CdAl4Sb4Se (R3m)

This crystal was built from CdAl4Sb4S (R3m; itself a constructed crystal) by replacing S by Se.

How was it computed?
We optimised the atoms and lattice with plane-wave HSE06 in VASP, keeping the symmetry. For comparison we relaxed it with r2SCAN (VASP) and the machine-learned potential SevenNet-0.

Computing times, on virtual CPUs of a shared Intel Xeon server
Method | k-points | One run
HSE06 (VASP) | 4×4×4 | 12 min on 16 CPUs
r2SCAN (VASP) | 6×6×6 | 3.5 min on 2 CPUs
mTASK (VASP) | 6×6×6 | 6.1 min on 1 CPU
SevenNet-0 | n/a | under 1 s on 1 CPU
One run is the wall time to compute the 10-atom cell from scratch, at fixed geometry with those k-points, plus any analysis of its bands, orbitals and charges, which differs between methods. Semilocal runs correct the energies, forces and stresses of HSE06 (VASP) for a coarse k-mesh, and a single run's time leaves them out.

Spin-orbit coupling is left out of the properties listed below, though the crystal holds Sb. The HSE06 k-mesh is coarse, which can put its gap about 0.05 eV off.

Where are the atoms?
{"space_group": "R3m (No. 160, hexagonal axes)", "abc_angstrom": [4.36, 4.36, 53.347], "angles": [90, 90, 120], "sites": [["Al", "3a", 0, 0, 0.1961], ["Al", "3a", 0, 0, 0.3959], ["Al", "3a", 0, 0, 0.5962], ["Al", "3a", 0, 0, 0.7959], ["Se", "3a", 0, 0, 0.3507], ["Cd", "3a", 0, 0, 0.998], ["Sb", "3a", 0, 0, 0.1458], ["Sb", "3a", 0, 0, 0.546], ["Sb", "3a", 0, 0, 0.7457], ["Sb", "3a", 0, 0, 0.946]]}

What does the calculation predict?
Property | Method and value
Band gap (eV) | HSE06 gives 1.52, r2SCAN gives 1.20
Formation energy (eV/atom) | HSE06 gives −0.390, r2SCAN gives −0.367, SevenNet-0 gives −0.291
Volume per atom (Å³) | HSE06 gives 29.27, r2SCAN gives 29.40, SevenNet-0 gives 30.05
Bulk modulus (GPa) | SevenNet-0 gives 48

In HSE06 the gap is direct; the valence edge is mainly Sb p. mTASK in the program VASP disagrees on the band gap, giving 2.16 eV. Local-orbital LDA in the program SIESTA disagrees on the band gap, giving 0.73 eV. mBJ in the program VASP has no result, as it failed a test of convergence.

What is known of its stability?
At 0 K, SevenNet-0 finds no imaginary vibration in a supercell of 40 atoms.